Relaxed structures from a DFT study of the intrinsic stacking fault on (111) in a random fcc Cu0.5Pd0.5 alloy

They can include metastable forms and reference structures, such as a clean host or a free molecule. Learned potentials proposed many of the starting structures, and made any amorphous part.

The alloy (36 Cu and 36 Pd atoms), relaxed in r2SCAN:
72
Lattice="7.9801 -4.6073 0 0 9.2146 0 1.33 0.7679 13.0633" pbc="T T T"
Cu 1.361 0.725 1.002
Cu 5.293 3.068 1.046
Cu 4.004 5.392 1.036
Pd 8.085 -1.601 1.122
Pd 5.251 -1.529 1.147
Cu 3.948 0.742 1.062
Pd 6.636 0.747 1.052
Cu 2.691 3.05 1.067
Pd 7.968 3.087 1.101
Pd 6.609 5.329 1.12
Pd 1.415 5.409 1.141
Cu 2.669 7.733 1.088
Pd 2.585 1.542 3.143
Pd 4.01 3.951 3.137
Cu 3.965 -0.738 3.228
Pd 5.31 1.555 3.212
Cu 2.699 6.183 3.224
Cu 5.346 6.155 3.244
Cu 7.946 -3.103 3.293
Cu 7.989 1.517 3.28
Cu 6.667 3.83 3.264
Pd 1.331 8.378 3.254
Pd 6.624 -0.806 3.395
Pd 1.324 3.901 3.392
Pd 3.998 6.936 5.302
Pd 2.672 0.036 5.419
Pd 6.755 2.217 5.429
Cu 1.265 2.322 5.441
Pd 3.934 2.362 5.402
Pd 5.364 4.65 5.377
Cu 1.346 6.832 5.414
Cu 6.701 -2.302 5.454
Cu 5.335 0.031 5.453
Cu 7.993 -0.045 5.532
Pd 8.004 4.642 5.49
Cu 2.612 4.651 5.452
Pd 5.377 -1.522 7.531
Cu 7.942 -1.538 7.564
Cu 1.3 0.753 7.613
Cu 6.685 0.777 7.597
Cu 7.983 3.039 7.615
Pd 2.481 3.057 7.614
Pd 5.367 3.052 7.597
Cu 1.231 5.372 7.593
Pd 3.926 5.358 7.563
Cu 6.679 5.39 7.599
Pd 2.551 7.682 7.591
Pd 3.985 0.779 7.703
Pd 8.082 -3.067 9.732
Pd 6.691 -0.654 9.736
Cu 7.968 1.55 9.749
Pd 6.698 3.807 9.743
Cu 3.985 -0.743 9.78
Cu 5.319 1.515 9.833
Pd 3.917 3.726 9.814
Cu 1.31 3.861 9.795
Pd 2.549 6.141 9.788
Pd 5.316 6.159 9.774
Cu 1.352 8.473 9.757
Cu 2.674 1.466 9.861
Pd 8.003 3.073 11.916
Pd 2.682 7.775 11.936
Pd 5.341 -1.474 11.974
Pd 8.051 -1.519 11.962
Cu 1.358 0.795 11.962
Cu 3.988 0.782 11.956
Cu 6.678 0.767 11.954
Cu 2.667 3.006 11.982
Pd 5.311 2.981 12.034
Pd 3.991 5.319 12.01
Cu 1.344 5.352 11.965
Cu 6.678 5.368 11.963

The alloy (36 Cu and 36 Pd atoms), relaxed in r2SCAN:
72
Lattice="7.981 -4.6078 0 0 9.2157 0 -1.3302 0.768 13.0551" pbc="T T T"
Pd 6.656 3.859 1.016
Pd 5.342 -3.023 1.079
Pd 3.923 -0.781 1.121
Cu 6.683 -0.777 1.11
Pd 5.338 1.511 1.076
Cu 0.026 1.588 1.075
Cu 2.597 1.558 1.096
Cu 1.308 3.804 1.097
Pd 3.863 3.891 1.076
Cu 0.017 6.12 1.105
Cu 2.569 6.136 1.128
Pd 1.299 -0.728 1.205
Cu 1.332 2.25 3.226
Pd 0.128 4.612 3.212
Pd 6.728 -2.33 3.264
Cu 0.06 0.006 3.322
Cu 2.627 -0.035 3.326
Pd 5.276 -0.049 3.291
Pd 3.862 2.261 3.298
Pd 6.761 2.345 3.283
Cu 2.649 4.634 3.261
Pd 5.299 4.612 3.273
Cu 1.392 6.921 3.309
Cu 3.915 6.898 3.272
Cu 2.624 -1.509 5.386
Cu 1.39 0.763 5.354
Cu 2.643 3.099 5.406
Pd 3.909 5.35 5.42
Cu 1.346 5.42 5.416
Cu 0.066 7.677 5.418
Pd 6.74 -3.892 5.505
Pd 5.221 -1.565 5.516
Cu 3.935 0.713 5.451
Pd 6.656 0.746 5.453
Pd 0.137 3.049 5.494
Pd 5.248 2.996 5.53
Pd 1.356 -0.678 7.523
Pd 2.676 1.633 7.509
Cu 5.327 1.48 7.642
Cu 1.379 3.884 7.61
Cu 3.994 3.879 7.634
Pd 0.023 6.133 7.583
Pd 2.752 6.223 7.595
Pd 6.618 -0.818 7.681
Cu 4 -0.707 7.67
Cu 0.024 1.554 7.661
Pd 6.625 3.823 7.703
Cu 5.339 6.12 7.691
Cu 2.671 0.009 9.732
Pd 4.041 2.24 9.731
Cu 1.361 2.299 9.72
Cu 4.041 -2.253 9.794
Cu 0.033 0.031 9.759
Cu 5.311 -0.045 9.799
Cu 6.639 2.243 9.817
Pd 0.02 4.588 9.845
Pd 2.693 4.647 9.773
Pd 1.31 6.992 9.774
Pd 6.699 -2.333 9.892
Pd 5.369 4.595 9.911
Pd 3.994 0.691 11.922
Pd 1.244 0.826 11.89
Pd 2.622 3.127 11.941
Pd 2.658 7.598 11.936
Cu 6.629 -3.781 12.029
Cu 5.339 -1.59 11.986
Cu 5.284 3.044 11.973
Cu -0.018 3.082 12.047
Cu 1.29 5.399 11.986
Cu 4.004 5.395 11.966
Pd -0.12 7.718 11.98
Pd 6.644 0.706 12.052

The alloy (36 Cu and 36 Pd atoms), relaxed in r2SCAN:
72
Lattice="7.981 -4.6078 0 0 9.2157 0 0 -1.536 13.0614" pbc="T T T"
Pd 6.666 -3.815 1.011
Pd 5.312 -1.547 1.08
Cu 1.344 0.803 1.061
Cu 3.897 0.809 1.111
Pd 6.634 0.752 1.079
Cu 0.044 3.054 1.087
Cu 2.596 3.115 1.052
Pd 5.193 3.107 1.116
Cu 1.377 5.342 1.078
Cu 3.941 5.367 1.111
Pd 0.002 7.666 1.077
Pd 2.654 -1.544 1.167
Pd 1.448 2.315 3.198
Cu 2.723 4.64 3.234
Cu 3.957 -2.35 3.295
Pd 6.59 -2.309 3.282
Pd 0.055 -0.004 3.276
Cu 2.642 -0.019 3.281
Pd 5.169 -0.003 3.31
Cu 3.965 2.339 3.263
Pd 6.627 2.332 3.288
Cu 5.259 4.641 3.266
Pd 0.105 4.66 3.253
Cu 1.407 6.898 3.309
Cu 2.727 -1.535 5.354
Cu 3.97 0.812 5.434
Pd 0.005 3.063 5.449
Cu 2.672 3.132 5.403
Pd 5.242 3.057 5.418
Cu 1.396 5.375 5.402
Cu 3.948 5.406 5.369
Pd 6.551 -3.854 5.518
Cu 5.26 -1.58 5.456
Pd 6.578 0.702 5.532
Pd 1.463 0.763 5.513
Pd 0.101 7.639 5.508
Pd 4.003 -0.672 7.524
Pd 2.688 6.231 7.518
Cu 6.651 -0.821 7.642
Cu 2.712 1.581 7.623
Cu 5.327 1.578 7.637
Pd 1.355 3.828 7.582
Pd 4.082 3.911 7.59
Pd 7.942 -3.114 7.688
Cu 5.325 -3.013 7.67
Cu 1.357 -0.746 7.668
Pd 7.96 1.52 7.697
Cu 6.673 3.819 7.683
Cu 4.002 -2.305 9.737
Pd 5.366 -0.056 9.742
Cu 2.69 -0.023 9.744
Cu 6.629 -2.349 9.803
Cu 7.968 -0.068 9.796
Pd 1.369 2.271 9.847
Pd 4.033 2.337 9.792
Cu 5.378 4.647 9.784
Pd 2.666 4.673 9.765
Cu 1.369 6.931 9.761
Pd 0.048 -0.037 9.887
Pd 6.701 2.285 9.903
Cu 6.65 -3.882 11.944
Pd 5.283 -1.57 11.92
Pd 2.573 -1.511 11.916
Pd 4.028 5.267 11.944
Pd 1.25 5.36 11.922
Pd 7.979 -1.622 11.996
Cu 1.291 0.747 12.048
Pd 3.909 0.811 11.975
Cu 6.603 0.758 11.986
Cu 2.653 3.07 12.024
Cu 5.335 3.06 11.983
Cu 7.965 3.071 12.003

The alloy (36 Cu and 36 Pd atoms), relaxed in r2SCAN:
72
Lattice="7.981 -4.6078 0 0 9.2157 0 1.3302 0.768 13.061" pbc="T T T"
Cu 2.592 3.055 1.034
Cu 1.355 5.356 1.046
Pd 6.608 5.438 0.996
Pd 5.273 -1.523 1.139
Cu 7.996 -1.544 1.061
Cu 1.341 0.813 1.062
Cu 3.913 0.785 1.093
Pd 6.636 0.778 1.086
Pd 5.18 3.113 1.065
Pd 7.956 3.139 1.056
Cu 3.905 5.361 1.137
Pd 2.625 7.684 1.177
Pd 8.042 -3.105 3.197
Cu 2.656 1.485 3.195
Pd 8.049 1.545 3.243
Pd 1.441 3.828 3.154
Cu 3.934 -0.788 3.326
Pd 6.604 -0.803 3.32
Pd 5.191 1.533 3.335
Cu 3.991 3.908 3.259
Pd 6.585 3.866 3.259
Cu 2.716 6.161 3.283
Cu 5.25 6.153 3.276
Cu 1.371 8.434 3.299
Cu 5.271 -1.512 5.425
Pd 1.43 0.73 5.444
Cu 4.021 0.713 5.425
Pd 2.823 3.041 5.432
Cu 5.347 3.105 5.446
Pd 1.389 5.373 5.423
Cu 4.021 5.418 5.403
Pd 6.605 5.391 5.442
Cu 2.705 7.664 5.401
Pd 7.944 -1.522 5.516
Cu 6.621 0.748 5.462
Pd 7.941 3.02 5.502
Pd 5.339 1.621 7.534
Pd 4.02 -0.694 7.567
Cu 8.001 1.489 7.626
Cu 2.687 1.554 7.644
Cu 4.042 3.872 7.597
Cu 6.667 3.877 7.633
Pd 2.697 6.139 7.595
Pd 5.421 6.209 7.615
Cu 8.013 -3.081 7.678
Cu 6.677 -0.714 7.668
Pd 1.33 3.802 7.671
Pd 1.313 8.451 7.677
Pd 6.708 2.239 9.737
Cu 4.014 2.271 9.732
Cu 6.703 -2.263 9.802
Cu 2.692 0.02 9.764
Cu 5.342 -0.005 9.754
Cu 7.971 -0.043 9.79
Pd 2.706 4.575 9.845
Pd 5.362 4.624 9.785
Cu 1.325 6.854 9.789
Pd 4.006 6.971 9.799
Pd 1.373 2.274 9.872
Pd 8.029 4.592 9.893
Cu 7.972 -1.558 11.943
Pd 6.621 0.732 11.932
Pd 3.893 0.793 11.917
Pd 2.569 7.676 11.931
Pd 5.353 -1.639 11.988
Cu 1.298 0.799 11.994
Cu 2.613 3.053 12.037
Pd 5.23 3.099 11.954
Cu 7.93 3.067 11.978
Pd 1.328 5.3 11.986
Cu 3.983 5.368 12.032
Cu 6.648 5.366 11.966

The alloy (36 Cu and 36 Pd atoms), relaxed in r2SCAN:
72
Lattice="7.981 -4.6078 0 0 9.2157 0 -1.3302 0.768 13.0673" pbc="T T T"
Pd 6.606 -3.774 0.978
Cu 2.593 3.063 1.034
Cu 1.361 5.374 1.047
Pd 5.287 -1.514 1.139
Cu 1.343 0.819 1.054
Cu 3.906 0.788 1.081
Pd 6.665 0.793 1.085
Cu 0.02 3.071 1.05
Pd 5.181 3.116 1.064
Cu 3.904 5.36 1.144
Pd -0.014 7.764 1.062
Pd 2.635 7.684 1.185
Pd 1.434 3.868 3.147
Pd 0.044 1.526 3.173
Cu 2.643 1.501 3.195
Cu 3.947 -0.781 3.315
Pd 6.615 -0.773 3.298
Cu 1.402 -0.735 3.288
Pd 5.167 1.508 3.283
Cu 3.952 3.865 3.255
Pd 6.566 3.889 3.252
Pd 0.115 6.22 3.266
Cu 2.726 6.162 3.312
Cu 5.24 6.155 3.257
Cu 3.977 -2.231 5.386
Cu 2.73 -0.013 5.396
Pd 1.421 2.29 5.402
Cu 3.973 2.287 5.439
Cu 2.635 4.621 5.389
Cu 1.431 6.931 5.411
Pd 0.069 9.166 5.41
Pd 6.583 -2.326 5.477
Cu 5.25 -0.008 5.471
Pd 6.577 2.268 5.463
Pd 0.064 4.619 5.46
Pd 5.148 4.641 5.459
Pd 2.797 6.11 7.507
Cu 4.022 -0.768 7.614
Pd 1.41 -0.736 7.614
Cu 5.328 1.521 7.624
Cu 0.034 1.558 7.63
Pd 2.726 1.554 7.607
Cu 1.363 3.811 7.611
Cu 4.004 3.809 7.618
Pd 0.024 6.147 7.638
Cu 5.345 -3.065 7.684
Pd 6.595 -0.774 7.654
Pd 6.621 3.888 7.663
Cu 1.361 2.255 9.742
Cu 4.041 -2.277 9.78
Cu 0.044 0.005 9.764
Cu 2.711 -0.027 9.789
Cu 5.308 -0.048 9.795
Pd 4.07 2.239 9.778
Cu 6.662 2.261 9.793
Pd 0.048 4.564 9.846
Pd 2.709 4.607 9.765
Pd 1.381 6.942 9.804
Pd 6.702 -2.34 9.86
Pd 5.37 4.592 9.895
Cu 5.319 -1.558 11.93
Pd 1.241 0.79 11.922
Pd -0.075 7.677 11.935
Cu 6.626 -3.807 11.99
Pd 3.971 0.737 11.958
Pd 6.656 0.697 11.984
Cu -0.047 3.051 12.036
Pd 2.567 3.104 11.96
Cu 5.282 3.082 11.995
Cu 1.326 5.368 12.034
Cu 3.984 5.363 11.961
Pd 2.706 7.574 12

The alloy (36 Cu and 36 Pd atoms), relaxed in r2SCAN:
72
Lattice="7.981 -4.6078 0 0 9.2157 0 0 -1.536 13.0543" pbc="T T T"
Pd 6.622 -3.773 1.003
Pd 5.289 -1.518 1.133
Cu 1.346 0.816 1.071
Cu 3.912 0.789 1.082
Pd 6.672 0.785 1.078
Cu 0.038 3.071 1.064
Cu 2.603 3.061 1.053
Pd 5.194 3.116 1.067
Pd 7.972 3.146 1.057
Cu 1.365 5.359 1.061
Cu 3.915 5.36 1.143
Pd 2.639 -1.537 1.189
Pd 0.068 1.519 3.206
Cu 2.657 1.493 3.206
Pd 1.453 3.858 3.184
Cu 3.97 3.865 3.246
Pd 6.61 3.866 3.248
Cu 5.249 -3.071 3.258
Cu 1.405 -0.751 3.295
Cu 3.958 -0.804 3.315
Pd 6.63 -0.792 3.28
Pd 5.184 1.495 3.278
Pd 0.124 6.201 3.276
Cu 2.73 6.155 3.311
Cu 3.959 -2.285 5.403
Cu 5.267 -0.054 5.426
Pd 0.095 -0.042 5.446
Cu 2.723 -0.015 5.357
Cu 3.969 2.334 5.389
Pd 5.232 4.591 5.41
Cu 2.67 4.66 5.415
Cu 1.413 6.921 5.421
Pd 6.568 -2.33 5.471
Pd 6.575 2.239 5.491
Pd 1.461 2.286 5.456
Pd 0.018 4.602 5.456
Pd 4.014 0.863 7.484
Cu 6.669 -3.859 7.649
Pd 2.7 -1.48 7.578
Cu 5.322 -1.529 7.591
Cu 6.643 0.745 7.617
Cu 1.357 0.784 7.619
Cu 2.703 3.117 7.575
Cu 5.344 3.105 7.632
Pd 7.954 3.092 7.635
Pd 1.33 5.374 7.614
Pd 4.084 5.387 7.639
Pd 7.93 -1.59 7.685
Pd 5.339 -0.087 9.711
Cu 2.688 -0.019 9.746
Cu 6.603 -2.364 9.788
Cu 3.991 -2.318 9.787
Cu 7.969 -0.043 9.795
Pd 1.402 2.276 9.804
Pd 4.053 2.365 9.77
Cu 5.375 4.629 9.805
Pd 2.665 4.651 9.796
Cu 1.367 6.934 9.772
Pd 0.031 0.013 9.856
Pd 6.73 2.249 9.86
Cu 6.647 -3.857 11.945
Pd 5.294 -1.557 11.94
Pd 2.565 -1.505 11.927
Pd 3.901 0.815 11.946
Pd 1.247 5.372 11.937
Cu 1.288 0.754 12.033
Cu 6.599 0.766 11.968
Pd 0.007 2.991 11.962
Cu 2.654 3.067 12.038
Cu 5.341 3.063 11.953
Cu 7.947 3.111 11.976
Pd 4.03 5.269 11.985

The alloy (36 Cu and 36 Pd atoms), relaxed in r2SCAN:
72
Lattice="7.981 -4.6078 0 0 9.2157 0 1.3302 0.768 13.0644" pbc="T T T"
Pd 6.638 5.435 0.995
Pd 5.294 -1.524 1.093
Cu 8.024 -1.546 1.072
Cu 1.354 0.82 1.073
Cu 3.929 0.778 1.103
Pd 6.676 0.793 1.081
Cu 2.604 3.062 1.052
Pd 5.211 3.115 1.089
Pd 7.993 3.151 1.056
Cu 1.392 5.367 1.081
Cu 3.93 5.362 1.109
Pd 2.658 7.678 1.189
Pd 8.05 -3.096 3.215
Cu 2.663 1.495 3.208
Pd 1.45 3.851 3.182
Cu 3.969 3.863 3.238
Cu 5.254 6.14 3.233
Cu 3.97 -0.804 3.306
Pd 6.621 -0.801 3.269
Pd 5.195 1.496 3.296
Pd 8.105 1.589 3.275
Pd 6.625 3.86 3.252
Cu 2.735 6.148 3.3
Cu 1.412 8.463 3.297
Cu 2.724 -0.007 5.341
Cu 5.266 -0.051 5.441
Pd 7.99 -0.011 5.442
Cu 3.97 2.333 5.398
Cu 2.669 4.65 5.396
Pd 5.232 4.587 5.388
Cu 1.404 6.915 5.409
Cu 3.955 6.939 5.378
Pd 6.55 -2.328 5.474
Pd 6.581 2.24 5.512
Pd 1.462 2.28 5.459
Pd 8.076 4.562 5.471
Pd 3.984 0.862 7.498
Pd 2.687 7.761 7.527
Pd 7.938 -1.589 7.638
Cu 5.319 -1.486 7.643
Cu 6.651 0.721 7.628
Cu 2.68 3.099 7.595
Cu 5.305 3.101 7.605
Cu 6.658 5.349 7.63
Pd 1.355 5.366 7.579
Pd 4.066 5.42 7.575
Cu 1.343 0.784 7.652
Pd 7.963 3.066 7.677
Cu 4.005 -0.757 9.736
Pd 5.341 1.458 9.712
Cu 5.337 6.151 9.745
Cu 6.623 -0.798 9.762
Cu 2.645 1.495 9.753
Cu 8.014 1.529 9.805
Pd 1.286 3.818 9.822
Pd 3.959 3.811 9.779
Pd 6.659 3.822 9.832
Pd 2.698 6.215 9.786
Cu 1.365 8.476 9.793
Pd 7.968 -3.106 9.853
Pd 5.343 -1.642 11.902
Cu 1.301 0.796 11.938
Pd 6.679 0.772 11.921
Cu 7.991 -1.548 11.965
Pd 3.906 0.796 11.959
Cu 2.602 3.035 12.008
Pd 5.251 3.105 12.011
Cu 7.981 3.117 11.956
Pd 1.4 5.32 12.026
Cu 4.002 5.358 12.008
Cu 6.644 5.353 11.978
Pd 2.623 7.696 11.955
